Relaxed structures: Fm-3m CaSe(100) on P4/nmm BaHfN2(001)

1 cell of CaSe(100) on 1 of BaHfN2(001), with [01-1] along [100]; the film is strained by −1.5% and −1.5% in the plane and +0.7% along its normal. The learned potential PET-MAD placed the film on the substrate, for up to three pairs of terminations. DFT then relaxed up to 6 Å on each side of the interface, with the rest of the substrate held and the rest of the film rigid, and the same atoms of each slab alone.

The interface (6 Ba, 7 Ca, 6 Hf, 12 N and 7 Se atoms), relaxed in r2SCAN+rVV10:
38
Lattice="4.1228 0 0 0 4.1228 0 0 0 57.6" pbc="T T F"
Ba 0.004 2.057 7.143
N 2.055 4.116 7.492
Hf 2.061 4.12 9.456
N 2.062 2.059 10.178
N 0 4.122 10.176
Hf 0.001 2.061 10.888
N 0 2.061 12.866
Ba 2.061 0 13.084
Ba 0 2.061 15.616
N 2.061 0 15.833
Hf 2.061 0 17.813
N 0 0 18.528
N 2.061 2.061 18.528
Hf 0 2.061 19.242
N 0 2.061 21.222
Ba 2.061 0 21.44
Ba 0 2.061 23.971
N 2.061 0 24.189
Hf 2.062 0.001 26.162
N 0.001 0.001 26.886
N 2.063 2.062 26.886
Hf 0.002 2.062 27.607
N 0.001 2.064 29.578
Ba 2.067 4.119 29.643
Ca 0.004 2.063 32.424
Se 2.065 0.002 32.685
Se 0.005 2.063 35.518
Ca 2.067 0.002 35.591
Se 2.067 0.002 38.521
Ca 0.006 2.064 38.521
Ca 2.067 0.002 41.503
Se 0.006 2.064 41.503
Se 2.067 0.002 44.484
Ca 0.006 2.064 44.484
Se 0.006 2.064 47.436
Ca 2.07 0.004 47.475
Ca 0.007 2.063 50.347
Se 2.068 0.002 50.465

The strained slab of Fm-3m CaSe(100) alone (7 Ca and 7 Se atoms), relaxed in r2SCAN+rVV10:
14
Lattice="4.1228 0 0 0 4.1228 0 0 0 32" pbc="T T F"
Se 2.07 0.002 7.042
Ca 0.009 2.063 7.159
Ca 2.069 0.002 10.024
Se 0.007 2.064 10.065
Se 2.07 0.003 13.014
Ca 0.009 2.065 13.014
Ca 2.07 0.003 15.996
Se 0.009 2.065 15.996
Se 2.07 0.003 18.978
Ca 0.009 2.065 18.978
Se 0.009 2.065 21.93
Ca 2.073 0.005 21.968
Ca 0.01 2.064 24.84
Se 2.071 0.003 24.958
